Relaxed structures: Fm-3m CaS(100) on R-3m RbTmS2(10-11)

8 cells of CaS(100) on 4 of RbTmS2(10-11), with [01-1] along [1-210]; the film is strained by −0.9% and −4.3% in the plane and +1.1% along its normal. The learned potential PET-MAD placed the film on the substrate, for up to three pairs of terminations. DFT then relaxed up to 6 Å on each side of the interface, with the rest of the substrate held and the rest of the film rigid, and the same atoms of each slab alone.

The interface (56 Ca, 24 Rb, 104 S and 24 Tm atoms), relaxed in r2SCAN+rVV10:
208
Lattice="-7.9634 0 0 3.9817 -15.3826 0 0 0 53.76" pbc="T T F"
Rb -2.016 -10.581 6.638
Rb -4.007 -2.89 6.638
S -3.953 -8.271 7.631
S -5.944 -0.579 7.631
S -0.028 -8.333 7.676
S -2.019 -0.641 7.676
Tm -3.994 -14.675 8.748
Tm -5.984 -6.984 8.748
Tm 0.01 -14.619 8.787
Tm -1.981 -6.928 8.787
S 2.007 -12.882 9.524
S -2.007 -12.823 9.461
S 0.016 -5.191 9.524
S -3.998 -5.131 9.461
Rb -4.027 -10.38 10.195
Rb 0.047 -10.399 10.222
Rb -6.018 -2.689 10.195
Rb -1.944 -2.708 10.222
S -2.001 -7.892 11.246
S 2.003 -7.888 11.237
S -3.992 -0.2 11.246
S 0.012 -0.197 11.237
Tm 1.994 -13.869 12.094
Tm -1.992 -13.849 12.085
Tm -3.983 -6.158 12.085
Tm 0.003 -6.178 12.094
S -3.982 -12.247 13.051
S 0 -12.247 13.051
S -5.973 -4.556 13.051
S -1.991 -4.556 13.051
Rb -1.991 -9.753 13.837
Rb 1.991 -9.753 13.837
Rb -3.982 -2.061 13.837
Rb 0 -2.061 13.837
S -1.991 -14.949 14.622
S 1.991 -14.949 14.622
S -3.982 -7.258 14.622
S 0 -7.258 14.622
Tm -3.982 -13.341 15.541
Tm 0 -13.341 15.541
Tm -5.973 -5.649 15.541
Tm -1.991 -5.649 15.541
S -1.991 -11.732 16.461
S 1.991 -11.732 16.461
S -3.982 -4.041 16.461
S 0 -4.041 16.461
Rb -3.982 -9.237 17.246
Rb 0 -9.237 17.246
Rb -5.973 -1.546 17.246
Rb -1.991 -1.546 17.246
S -3.982 -14.434 18.032
S 0 -14.434 18.032
S -5.973 -6.742 18.032
S -1.991 -6.742 18.032
Tm -1.991 -12.825 18.951
Tm 1.991 -12.825 18.951
Tm -3.982 -5.134 18.951
Tm 0 -5.134 18.951
S -3.982 -11.217 19.87
S 0 -11.217 19.87
S -5.973 -3.526 19.87
S -1.991 -3.526 19.87
Rb -1.991 -8.722 20.656
Rb 1.991 -8.722 20.656
Rb -3.982 -1.031 20.656
Rb 0 -1.031 20.656
S -1.991 -13.918 21.441
S 1.991 -13.918 21.441
S -3.982 -6.227 21.441
S 0 -6.227 21.441
Tm -0.043 -12.311 22.344
Tm -1.951 -4.621 22.344
Tm -4.021 -12.317 22.363
Tm -5.93 -4.625 22.363
S 1.925 -10.655 23.229
S -2.055 -10.648 23.245
S -3.922 -2.951 23.238
S 0.07 -2.969 23.234
Rb -4.022 -8.149 24.124
Rb -1.947 -0.467 24.118
Rb 0.128 -8.126 24.272
Rb -6.1 -0.429 24.268
S -0.134 -13.317 24.845
S -4.153 -13.319 24.906
S -5.821 -5.626 24.899
S -1.838 -5.621 24.854
Tm -2.199 -11.639 25.665
Tm 1.804 -11.591 25.671
Tm -3.797 -3.932 25.66
Tm 0.214 -3.908 25.677
S -0.259 -10.293 26.748
S -4.208 -10.22 26.708
S -1.756 -2.545 26.702
S -5.718 -2.571 26.751
Rb -2.195 -7.745 27.148
Rb -3.738 -0.042 27.149
Ca -4.922 -10.432 29.617
S -3.017 -4.759 29.645
Ca -1.04 -2.737 29.612
S 1.053 -12.461 29.653
Ca -0.908 -10.471 29.697
Ca -5.042 -2.78 29.698
S -2.929 -12.388 29.766
S 0.94 -4.705 29.771
S 1 -8.494 29.868
S -6.955 -0.801 29.869
Ca 3.044 -14.302 30.004
S -2.953 -8.511 29.988
Ca -5.013 -6.61 29.998
S -3.006 -0.823 29.992
Ca -1.014 -14.277 30.143
Ca -0.97 -6.585 30.146
Ca 1.025 -12.35 32.701
Ca -2.978 -12.334 32.705
S -4.969 -10.454 32.679
S -0.967 -10.46 32.687
Ca 1.014 -8.548 32.717
Ca -2.994 -4.654 32.693
Ca 0.996 -4.647 32.711
S -4.977 -2.763 32.688
S -1.001 -2.769 32.681
Ca -6.973 -0.862 32.716
S -0.987 -14.279 32.817
S 3.003 -14.282 32.762
Ca -2.981 -8.552 32.758
S -4.974 -6.588 32.758
S -0.992 -6.589 32.819
Ca -2.974 -0.857 32.761
Ca -0.988 -14.291 35.593
Ca 2.994 -14.291 35.593
S -2.979 -12.368 35.593
S 1.003 -12.368 35.593
Ca -4.969 -10.446 35.593
Ca -0.988 -10.446 35.593
S -2.979 -8.523 35.593
S 1.003 -8.523 35.593
Ca -4.969 -6.6 35.593
Ca -0.988 -6.6 35.593
S -2.979 -4.677 35.593
S 1.003 -4.677 35.593
Ca -4.969 -2.754 35.593
Ca -0.988 -2.754 35.593
S -6.96 -0.831 35.593
S -2.979 -0.831 35.593
S -0.988 -14.291 38.466
S 2.994 -14.291 38.466
Ca -2.979 -12.368 38.466
Ca 1.003 -12.368 38.466
S -4.969 -10.446 38.466
S -0.988 -10.446 38.466
Ca -2.979 -8.523 38.466
Ca 1.003 -8.523 38.466
S -4.969 -6.6 38.466
S -0.988 -6.6 38.466
Ca -2.979 -4.677 38.466
Ca 1.003 -4.677 38.466
S -4.969 -2.754 38.466
S -0.988 -2.754 38.466
Ca -6.96 -0.831 38.466
Ca -2.979 -0.831 38.466
Ca -0.988 -14.291 41.338
Ca 2.994 -14.291 41.338
S -2.979 -12.368 41.338
S 1.003 -12.368 41.338
Ca -4.969 -10.446 41.338
Ca -0.988 -10.446 41.338
S -2.979 -8.523 41.338
S 1.003 -8.523 41.338
Ca -4.969 -6.6 41.338
Ca -0.988 -6.6 41.338
S -2.979 -4.677 41.338
S 1.003 -4.677 41.338
Ca -4.969 -2.754 41.338
Ca -0.988 -2.754 41.338
S -6.96 -0.831 41.338
S -2.979 -0.831 41.338
S -0.985 -14.29 44.184
S 2.997 -14.29 44.184
Ca -2.975 -12.367 44.216
Ca 1.007 -12.367 44.216
S -4.967 -10.444 44.184
S -0.985 -10.444 44.184
Ca -2.975 -8.521 44.216
Ca 1.007 -8.521 44.216
S -4.967 -6.598 44.184
S -0.985 -6.598 44.184
Ca -2.975 -4.676 44.216
Ca 1.007 -4.676 44.216
S -4.967 -2.753 44.184
S -0.985 -2.753 44.184
Ca -6.956 -0.83 44.216
Ca -2.975 -0.83 44.216
Ca -0.985 -14.292 47.005
Ca 2.997 -14.292 47.005
Ca -4.967 -10.446 47.005
Ca -0.985 -10.446 47.005
Ca -4.967 -6.601 47.005
Ca -0.985 -6.601 47.005
Ca -4.967 -2.755 47.005
Ca -0.985 -2.755 47.005
S -2.975 -12.369 47.091
S 1.006 -12.369 47.091
S -2.975 -8.523 47.091
S 1.006 -8.523 47.091
S -2.975 -4.677 47.091
S 1.006 -4.677 47.091
S -6.957 -0.832 47.091
S -2.975 -0.832 47.091

The strained slab of Fm-3m CaS(100) alone (56 Ca and 56 S atoms), relaxed in r2SCAN+rVV10:
112
Lattice="-7.9634 0 0 3.9817 -15.3826 0 0 0 30.72" pbc="T T F"
S -2.976 -12.342 6.735
S 1.006 -12.342 6.735
S -2.976 -8.496 6.735
S 1.006 -8.496 6.735
S -2.976 -4.65 6.735
S 1.006 -4.65 6.735
S -6.958 -0.805 6.735
S -2.976 -0.804 6.736
Ca -0.985 -14.264 6.832
Ca 2.997 -14.264 6.831
Ca -4.967 -10.419 6.831
Ca -0.985 -10.419 6.831
Ca -4.967 -6.573 6.831
Ca -0.985 -6.573 6.832
Ca -4.967 -2.727 6.831
Ca -0.985 -2.727 6.831
S -0.985 -14.264 9.635
S 2.996 -14.264 9.635
Ca -2.976 -12.341 9.613
Ca 1.005 -12.341 9.613
S -4.967 -10.418 9.635
S -0.986 -10.418 9.635
Ca -2.976 -8.495 9.613
Ca 1.005 -8.495 9.613
S -4.967 -6.572 9.635
S -0.986 -6.572 9.635
Ca -2.977 -4.649 9.613
Ca 1.005 -4.649 9.613
S -4.967 -2.727 9.635
S -0.985 -2.727 9.635
Ca -6.958 -0.804 9.613
Ca -2.976 -0.804 9.613
Ca -0.986 -14.263 12.487
Ca 2.996 -14.263 12.487
S -2.976 -12.34 12.487
S 1.005 -12.34 12.487
Ca -4.967 -10.417 12.487
Ca -0.986 -10.417 12.487
S -2.976 -8.494 12.487
S 1.005 -8.494 12.487
Ca -4.967 -6.571 12.487
Ca -0.986 -6.571 12.487
S -2.976 -4.649 12.487
S 1.005 -4.649 12.487
Ca -4.967 -2.726 12.487
Ca -0.985 -2.726 12.487
S -6.958 -0.803 12.487
S -2.976 -0.803 12.487
S -0.986 -14.263 15.359
S 2.996 -14.263 15.359
Ca -2.976 -12.34 15.359
Ca 1.005 -12.34 15.359
S -4.967 -10.417 15.359
S -0.986 -10.417 15.359
Ca -2.976 -8.494 15.359
Ca 1.005 -8.494 15.359
S -4.967 -6.571 15.359
S -0.986 -6.571 15.359
Ca -2.976 -4.649 15.359
Ca 1.005 -4.649 15.359
S -4.967 -2.726 15.359
S -0.985 -2.726 15.359
Ca -6.958 -0.803 15.359
Ca -2.976 -0.803 15.359
Ca -0.986 -14.263 18.231
Ca 2.996 -14.263 18.231
S -2.976 -12.34 18.231
S 1.005 -12.34 18.231
Ca -4.967 -10.417 18.231
Ca -0.986 -10.417 18.231
S -2.976 -8.494 18.231
S 1.005 -8.494 18.231
Ca -4.967 -6.571 18.231
Ca -0.986 -6.571 18.231
S -2.976 -4.649 18.231
S 1.005 -4.649 18.231
Ca -4.967 -2.726 18.231
Ca -0.985 -2.726 18.231
S -6.958 -0.803 18.231
S -2.976 -0.803 18.231
S -0.983 -14.261 21.078
S 2.999 -14.261 21.078
Ca -2.972 -12.338 21.11
Ca 1.009 -12.338 21.11
S -4.965 -10.415 21.078
S -0.983 -10.415 21.078
Ca -2.972 -8.492 21.11
Ca 1.009 -8.492 21.11
S -4.965 -6.57 21.078
S -0.983 -6.57 21.078
Ca -2.972 -4.647 21.11
Ca 1.009 -4.647 21.11
S -4.965 -2.724 21.078
S -0.983 -2.724 21.078
Ca -6.954 -0.801 21.11
Ca -2.972 -0.801 21.11
Ca -0.983 -14.263 23.899
Ca 2.999 -14.263 23.899
Ca -4.964 -10.418 23.899
Ca -0.983 -10.418 23.899
Ca -4.964 -6.572 23.899
Ca -0.983 -6.572 23.899
Ca -4.964 -2.726 23.899
Ca -0.983 -2.726 23.899
S -2.973 -12.34 23.984
S 1.008 -12.34 23.984
S -2.973 -8.494 23.984
S 1.008 -8.494 23.984
S -2.973 -4.649 23.984
S 1.008 -4.649 23.984
S -6.955 -0.803 23.984
S -2.973 -0.803 23.984
